Relaxed structures from a DFT study of these cases:
- a 2-atom W cluster on bare θ-TaN(0001), ending in Ta
- a single W adatom on bare θ-TaN(0001), ending in Ta
- a 3-atom W cluster on bare θ-TaN(0001), ending in Ta
- a 4-atom W cluster on bare θ-TaN(0001), ending in Ta
- a 5-atom W cluster on bare θ-TaN(0001), ending in Ta
- a 6-atom W cluster on bare θ-TaN(0001), ending in Ta

They can include metastable forms and reference structures, such as a clean host or a free molecule. Learned potentials proposed many of the starting structures, and made any amorphous part.

A slab (N36Ta48W6, net moment 5.1 μB), relaxed in r2SCAN+rVV10 with the first 36 atoms held:
90
Lattice="10.1499 0 0 -5.0749 8.79 0 0 0 27.1" pbc="T T F"
Ta 0 0 2
Ta 5.075 0 2
Ta 2.537 1.465 2
Ta 7.612 1.465 2
Ta 0 2.93 2
Ta 5.075 2.93 2
Ta -2.538 4.395 2
Ta 2.537 4.395 2
Ta 0 5.86 2
Ta 5.075 5.86 2
Ta -2.538 7.325 2
Ta 2.537 7.325 2
N 3.383 0 3.44
N 8.458 0 3.44
N 0.846 1.465 3.44
N 5.921 1.465 3.44
N -1.692 2.93 3.44
N 3.383 2.93 3.44
N 0.846 4.395 3.44
N 5.921 4.395 3.44
N -1.692 5.86 3.44
N 3.383 5.86 3.44
N -4.229 7.325 3.44
N 0.846 7.325 3.44
Ta 0 0 4.88
Ta 5.075 0 4.88
Ta 2.537 1.465 4.88
Ta 7.612 1.465 4.88
Ta 0 2.93 4.88
Ta 5.075 2.93 4.88
Ta -2.538 4.395 4.88
Ta 2.537 4.395 4.88
Ta 0 5.86 4.88
Ta 5.075 5.86 4.88
Ta -2.538 7.325 4.88
Ta 2.537 7.325 4.88
N 3.384 0.001 6.318
N 8.457 0.004 6.32
N 0.846 1.467 6.318
N 5.922 1.466 6.323
N 3.383 2.93 6.322
N 8.458 2.926 6.321
N 0.846 4.397 6.324
N 5.916 4.398 6.326
N -1.688 5.861 6.32
N 3.388 5.858 6.326
N 0.842 7.323 6.321
N 5.918 7.321 6.323
Ta 0.001 0 7.757
Ta 5.074 0.002 7.765
Ta 2.539 1.467 7.762
Ta 7.613 1.464 7.776
Ta 0.002 2.931 7.765
Ta 5.075 2.931 7.772
Ta -2.536 4.394 7.754
Ta 2.538 4.396 7.772
Ta -0.002 5.86 7.776
Ta 5.073 5.857 7.793
Ta -2.538 7.326 7.757
Ta 2.535 7.326 7.754
N 3.397 0.02 9.167
N 8.457 0.018 9.183
N 0.856 1.487 9.167
N 5.912 1.462 9.199
N -1.674 2.908 9.168
N 3.374 2.914 9.172
N 0.847 4.386 9.199
N 5.911 4.396 9.207
N -1.676 5.868 9.183
N 3.389 5.852 9.207
N 0.818 7.329 9.168
N 5.919 7.323 9.186
Ta 0.012 0.023 10.606
Ta -2.511 4.369 10.584
Ta -2.524 7.347 10.606
Ta 2.502 7.335 10.584
Ta 2.527 1.448 10.661
Ta 7.592 1.467 10.714
Ta 0.006 2.916 10.651
Ta 5.038 2.91 10.653
Ta 2.538 4.354 10.653
Ta 0.012 5.844 10.715
Ta -0.015 8.789 10.651
Ta 5.071 5.853 10.858
W 6.465 3.767 12.75
W -2.37 5.857 12.842
W 2.566 6.017 12.75
W 3.72 8.202 12.842
W -3.918 7.864 12.949
W 5.013 5.753 13.521

A slab (N36Ta48W6), relaxed in RPBE with the first 36 atoms held:
90
Lattice="10.1499 0 0 -5.0749 8.79 0 0 0 27.1" pbc="T T F"
Ta 0 0 2
Ta 5.075 0 2
Ta 2.537 1.465 2
Ta 7.612 1.465 2
Ta 0 2.93 2
Ta 5.075 2.93 2
Ta -2.538 4.395 2
Ta 2.537 4.395 2
Ta 0 5.86 2
Ta 5.075 5.86 2
Ta -2.538 7.325 2
Ta 2.537 7.325 2
N 3.383 0 3.44
N 8.458 0 3.44
N 0.846 1.465 3.44
N 5.921 1.465 3.44
N -1.692 2.93 3.44
N 3.383 2.93 3.44
N 0.846 4.395 3.44
N 5.921 4.395 3.44
N -1.692 5.86 3.44
N 3.383 5.86 3.44
N -4.229 7.325 3.44
N 0.846 7.325 3.44
Ta 0 0 4.88
Ta 5.075 0 4.88
Ta 2.537 1.465 4.88
Ta 7.612 1.465 4.88
Ta 0 2.93 4.88
Ta 5.075 2.93 4.88
Ta -2.538 4.395 4.88
Ta 2.537 4.395 4.88
Ta 0 5.86 4.88
Ta 5.075 5.86 4.88
Ta -2.538 7.325 4.88
Ta 2.537 7.325 4.88
N 3.384 0.001 6.34
N 8.457 0.003 6.342
N 0.846 1.466 6.34
N 5.922 1.466 6.346
N 3.384 2.931 6.345
N 8.457 2.927 6.343
N 0.846 4.397 6.346
N 5.917 4.398 6.348
N -1.689 5.86 6.342
N 3.388 5.858 6.348
N 0.843 7.323 6.343
N 5.919 7.322 6.345
Ta 0.001 -0.001 7.801
Ta 5.074 0.002 7.808
Ta 2.539 1.468 7.804
Ta 7.613 1.463 7.819
Ta 0.002 2.931 7.808
Ta 5.076 2.932 7.816
Ta -2.537 4.393 7.8
Ta 2.538 4.397 7.816
Ta -0.002 5.86 7.819
Ta 5.073 5.857 7.839
Ta -2.539 7.326 7.801
Ta 2.535 7.325 7.8
N 3.395 0.018 9.232
N 8.456 0.017 9.249
N 0.855 1.484 9.232
N -1.676 2.909 9.235
N 3.375 2.916 9.24
N -1.676 5.867 9.249
N 0.819 7.328 9.235
N 5.92 7.324 9.25
N 5.913 1.462 9.265
N 0.847 4.387 9.265
N 5.91 4.399 9.278
N 3.392 5.853 9.278
Ta 0.012 0.02 10.693
Ta 2.528 1.449 10.739
Ta 0.006 2.916 10.735
Ta 5.044 2.911 10.738
Ta -2.512 4.372 10.672
Ta 2.536 4.359 10.738
Ta -2.526 7.346 10.693
Ta 2.504 7.335 10.672
Ta -0.015 8.788 10.735
Ta 7.594 1.468 10.803
Ta 0.011 5.846 10.803
Ta 5.072 5.855 10.976
W 6.465 3.763 12.889
W 2.564 6.016 12.889
W -2.33 5.851 12.972
W 3.695 8.233 12.972
W -3.9 7.896 13.074
W 5.031 5.785 13.69
